Relaxed crystal structures

LiVF3 (Fddd), relaxed in r2SCAN+rVV10:
{"group": "Fddd", "origin": 2, "cell": {"a": 5.805, "b": 8.889, "c": 17.61}, "sites": [["Li", "16f", 0.125, 0.2724, 0.125], ["V", "16g", 0.125, 0.125, 0.7072], ["F", "16e", 0.8883, 0.125, 0.125], ["F", "32h", 0.6323, 0.3575, 0.0416]]}

NaVF3 (Fddd), relaxed in r2SCAN+rVV10:
{"group": "Fddd", "origin": 2, "cell": {"a": 6.487, "b": 8.501, "c": 18.685}, "sites": [["Na", "16g", 0.125, 0.125, 0.0495], ["V", "16g", 0.125, 0.125, 0.7042], ["F", "16e", 0.8524, 0.125, 0.125], ["F", "32h", 0.64, 0.3675, 0.0303]]}

NaVF3 (Fddd), relaxed in r2SCAN+rVV10:
{"group": "Fddd", "origin": 2, "cell": {"a": 6.593, "b": 9.078, "c": 18.331}, "sites": [["Na", "16g", 0.125, 0.125, 0.8893], ["V", "16g", 0.125, 0.125, 0.7113], ["F", "16e", 0.8295, 0.125, 0.125], ["F", "32h", 0.6553, 0.3532, 0.0422]]}

NaVF3 (Fdd2), relaxed in r2SCAN+rVV10:
{"group": "Fdd2", "cell": {"a": 6.502, "b": 8.786, "c": 18.571}, "sites": [["Na", "8a", 0, 0, 0.074], ["Na", "8a", 0, 0, 0.2463], ["V", "8a", 0, 0, 0.4242], ["V", "8a", 0, 0, 0.594], ["F", "16b", 0.2107, 0.0023, 0.5094], ["F", "16b", 0.0023, 0.235, 0.4143], ["F", "16b", 0.0348, 0.2383, 0.5925]]}

LiVF3 (Fdd2), relaxed in r2SCAN+rVV10:
{"group": "Fdd2", "cell": {"a": 6.011, "b": 8.309, "c": 17.503}, "sites": [["Li", "8a", 0, 0, 0.074], ["Li", "8a", 0, 0, 0.2472], ["V", "8a", 0, 0, 0.4226], ["V", "8a", 0, 0, 0.5931], ["F", "16b", 0.2394, 0.0138, 0.5087], ["F", "16b", 0.024, 0.2455, 0.416], ["F", "16b", 0.0241, 0.2508, 0.5847]]}

LiVF3 (Fddd), relaxed in r2SCAN+rVV10:
{"group": "Fddd", "origin": 2, "cell": {"a": 5.706, "b": 8.553, "c": 18.091}, "sites": [["Li", "16g", 0.125, 0.125, 0.8822], ["V", "16g", 0.125, 0.125, 0.7123], ["F", "16e", 0.856, 0.125, 0.125], ["F", "32h", 0.6356, 0.3651, 0.0492]]}

LiVF4 (I41md), relaxed in r2SCAN+rVV10:
{"group": "I4_1md", "cell": {"a": 6.467, "c": 6.04}, "sites": [["Li", "4a", 0, 0, 0.482], ["V", "4a", 0, 0, 0.0063], ["F", "8b", 0, 0.2996, 1.0031], ["F", "8b", 0, 0.3001, 0.4844]]}

KV2OF5 (Imma), relaxed in r2SCAN+rVV10:
{"group": "Imma", "cell": {"a": 7.233, "b": 7.041, "c": 10.413}, "sites": [["K", "4e", 0, 0.25, 0.6844], ["V", "4a", 0, 0, 0], ["V", "4c", 0.25, 0.25, 0.25], ["O", "4e", 0, 0.25, 0.9674], ["F", "4e", 0, 0.25, 0.321], ["F", "16j", 0.1942, 0.0311, 0.1338]]}
